Relaxed structures from a DFT study of Ru(CH2CHCHCH) adsorbed on Ru(0001) precovered with 11.8 O per nm²

They can include metastable forms and reference structures, such as a clean host or a free molecule. Learned potentials proposed many of the starting structures, and made any amorphous part.

A slab (C4H5O12Ru65), relaxed in rev-vdW-DF2 with the first 32 atoms held:
86
Lattice="10.8425 0 0 -5.4212 9.3898 0 0 0 25" pbc="T T F"
Ru 0 1.565 6
Ru 2.711 1.565 6
Ru 5.421 1.565 6
Ru 8.132 1.565 6
Ru -1.355 3.912 6
Ru 1.355 3.912 6
Ru 4.066 3.912 6
Ru 6.777 3.912 6
Ru -2.711 6.26 6
Ru 0 6.26 6
Ru 2.711 6.26 6
Ru 5.421 6.26 6
Ru -4.066 8.607 6
Ru -1.355 8.607 6
Ru 1.355 8.607 6
Ru 4.066 8.607 6
Ru 1.355 0.783 8.138
Ru 4.066 0.783 8.138
Ru 6.777 0.783 8.138
Ru 9.487 0.783 8.138
Ru 0 3.13 8.138
Ru 2.711 3.13 8.138
Ru 5.421 3.13 8.138
Ru 8.132 3.13 8.138
Ru -1.355 5.477 8.138
Ru 1.355 5.477 8.138
Ru 4.066 5.477 8.138
Ru 6.777 5.477 8.138
Ru -2.711 7.825 8.138
Ru 0 7.825 8.138
Ru 2.711 7.825 8.138
Ru 5.421 7.825 8.138
Ru 6.764 3.912 10.25
Ru 5.417 6.261 10.248
Ru -4.084 8.611 10.23
Ru 0.012 1.576 10.277
Ru 2.705 1.571 10.271
Ru 5.428 1.572 10.274
Ru 8.116 1.582 10.288
Ru -1.365 3.897 10.258
Ru 1.368 3.918 10.265
Ru 4.062 3.909 10.29
Ru -2.738 6.263 10.283
Ru 0.013 6.257 10.265
Ru 2.697 6.257 10.265
Ru -1.351 8.618 10.266
Ru 1.351 8.612 10.256
Ru 4.062 8.578 10.256
Ru 9.491 0.739 12.302
Ru -1.38 5.506 12.319
Ru 1.312 0.78 12.421
Ru 6.822 0.778 12.445
Ru 6.841 5.483 12.408
Ru -2.725 7.802 12.408
Ru 2.74 7.844 12.414
Ru 5.406 7.847 12.39
Ru 4.07 0.787 12.51
Ru -0.06 3.087 12.456
Ru 2.686 3.108 12.477
Ru 5.458 3.115 12.49
Ru 8.197 3.14 12.478
Ru 1.338 5.47 12.499
Ru 4.063 5.501 12.478
Ru -0.021 7.808 12.477
O 5.482 6.31 13.641
O 2.629 1.544 13.692
O 5.507 1.546 13.713
O 1.295 3.858 13.668
O 4.07 3.913 13.673
O 6.859 3.951 13.679
O -0.123 6.196 13.672
O 2.739 6.334 13.703
O -4.114 8.608 13.651
O -1.404 8.552 13.684
O 1.422 8.617 13.67
O -1.348 3.384 14.034
Ru 9.246 1.599 14.625
H 5.647 8.895 15.618
C 7.981 0.744 15.747
H 6.892 0.737 15.812
H 3.289 8.075 15.867
C 10.297 0.2 15.961
H 0.814 1.88 16.044
C 3.513 9.146 15.97
C -0.213 1.558 16.234
H -0.753 2.115 17.007

A slab (C4H5O12Ru65), relaxed in rev-vdW-DF2 with the first 32 atoms held:
86
Lattice="10.8425 0 0 -5.4212 9.3898 0 0 0 25" pbc="T T F"
Ru 0 1.565 6
Ru 2.711 1.565 6
Ru 5.421 1.565 6
Ru 8.132 1.565 6
Ru -1.355 3.912 6
Ru 1.355 3.912 6
Ru 4.066 3.912 6
Ru 6.777 3.912 6
Ru -2.711 6.26 6
Ru 0 6.26 6
Ru 2.711 6.26 6
Ru 5.421 6.26 6
Ru -4.066 8.607 6
Ru -1.355 8.607 6
Ru 1.355 8.607 6
Ru 4.066 8.607 6
Ru 1.355 0.783 8.138
Ru 4.066 0.783 8.138
Ru 6.777 0.783 8.138
Ru 9.487 0.783 8.138
Ru 0 3.13 8.138
Ru 2.711 3.13 8.138
Ru 5.421 3.13 8.138
Ru 8.132 3.13 8.138
Ru -1.355 5.477 8.138
Ru 1.355 5.477 8.138
Ru 4.066 5.477 8.138
Ru 6.777 5.477 8.138
Ru -2.711 7.825 8.138
Ru 0 7.825 8.138
Ru 2.711 7.825 8.138
Ru 5.421 7.825 8.138
Ru -0.003 1.588 10.252
Ru 2.705 1.571 10.315
Ru 5.412 1.587 10.253
Ru 8.127 1.555 10.289
Ru -1.33 3.91 10.253
Ru 1.331 3.909 10.257
Ru 4.083 3.905 10.253
Ru 6.746 3.912 10.259
Ru -2.717 6.28 10.258
Ru -0.009 6.263 10.312
Ru 2.703 6.278 10.258
Ru 5.417 6.264 10.307
Ru -4.052 8.601 10.254
Ru -1.374 8.606 10.256
Ru 1.369 8.599 10.255
Ru 4.045 8.602 10.255
Ru 1.377 0.788 12.427
Ru 4.045 0.792 12.431
Ru 6.798 0.792 12.424
Ru 9.468 0.79 12.41
Ru 2.711 3.112 12.432
Ru 8.14 3.082 12.375
Ru -1.334 5.479 12.423
Ru 1.33 5.488 12.432
Ru 4.092 5.483 12.43
Ru 6.758 5.496 12.412
Ru 0.003 7.803 12.43
Ru 5.423 7.802 12.428
Ru -0.016 3.136 12.477
Ru 5.416 3.132 12.47
Ru -2.713 7.841 12.46
Ru 2.707 7.825 12.465
O -2.706 6.254 13.644
O 0.006 1.553 13.659
O 5.419 1.555 13.664
O 1.362 3.908 13.665
O 4.06 3.91 13.677
O 6.822 3.925 13.734
O 2.714 6.246 13.661
O -4.073 8.611 13.671
O -1.346 8.611 13.664
O 1.348 8.615 13.671
O 4.076 8.617 13.664
O -1.405 3.922 13.752
Ru 8.017 3.317 15.249
H 9.246 0.85 15.463
C 8.715 1.716 15.863
H 6.006 1.876 16.229
C 6.33 2.891 16.473
H 5.533 3.639 16.475
C 8.639 2.335 17.119
C 7.461 3.137 17.304
H -1.338 2.428 17.786
H 7.506 3.99 17.986

A slab (C4H5O12Ru65), relaxed in rev-vdW-DF2 with the first 32 atoms held:
86
Lattice="10.8425 0 0 -5.4212 9.3898 0 0 0 25" pbc="T T F"
Ru 0 1.565 6
Ru 2.711 1.565 6
Ru 5.421 1.565 6
Ru 8.132 1.565 6
Ru -1.355 3.912 6
Ru 1.355 3.912 6
Ru 4.066 3.912 6
Ru 6.777 3.912 6
Ru -2.711 6.26 6
Ru 0 6.26 6
Ru 2.711 6.26 6
Ru 5.421 6.26 6
Ru -4.066 8.607 6
Ru -1.355 8.607 6
Ru 1.355 8.607 6
Ru 4.066 8.607 6
Ru 1.355 0.783 8.138
Ru 4.066 0.783 8.138
Ru 6.777 0.783 8.138
Ru 9.487 0.783 8.138
Ru 0 3.13 8.138
Ru 2.711 3.13 8.138
Ru 5.421 3.13 8.138
Ru 8.132 3.13 8.138
Ru -1.355 5.477 8.138
Ru 1.355 5.477 8.138
Ru 4.066 5.477 8.138
Ru 6.777 5.477 8.138
Ru -2.711 7.825 8.138
Ru 0 7.825 8.138
Ru 2.711 7.825 8.138
Ru 5.421 7.825 8.138
Ru -2.729 6.262 10.249
Ru 5.411 6.25 10.243
Ru -4.073 8.608 10.249
Ru 0.015 1.58 10.282
Ru 2.701 1.574 10.276
Ru 5.436 1.562 10.262
Ru 8.118 1.56 10.264
Ru -1.352 3.913 10.256
Ru 1.359 3.916 10.262
Ru 4.055 3.916 10.274
Ru 6.758 3.914 10.283
Ru 0.01 6.259 10.27
Ru 2.706 6.251 10.266
Ru -1.36 8.613 10.291
Ru 1.35 8.622 10.256
Ru 4.059 8.577 10.25
Ru 9.493 0.735 12.298
Ru 1.296 0.775 12.421
Ru 5.477 3.126 12.418
Ru 8.151 3.138 12.36
Ru 6.789 5.436 12.416
Ru -1.399 5.472 12.364
Ru 2.735 7.843 12.399
Ru 5.389 7.858 12.408
Ru 4.072 0.785 12.511
Ru 6.836 0.822 12.451
Ru -0.089 3.092 12.474
Ru 2.669 3.111 12.479
Ru 1.33 5.46 12.479
Ru 4.079 5.488 12.461
Ru -2.722 7.826 12.521
Ru -0.006 7.833 12.486
O 4.122 3.9 13.65
O 5.447 6.277 13.644
O 2.625 1.547 13.681
O 5.528 1.621 13.704
O 1.272 3.858 13.681
O -2.728 6.141 13.683
O -0.059 6.207 13.651
O 2.736 6.311 13.672
O -1.347 8.613 13.728
O 1.438 8.641 13.662
O -4.179 8.651 13.693
O -1.515 3.399 14.013
Ru 9.137 1.618 14.607
H -5.203 9.037 15.647
C 7.912 0.716 15.744
H 6.825 0.654 15.809
H 3.323 8.089 15.914
C 10.249 0.303 15.973
H 0.662 2.063 16.046
C 3.491 9.173 15.99
C -0.344 1.681 16.233
H -0.921 2.212 16.997
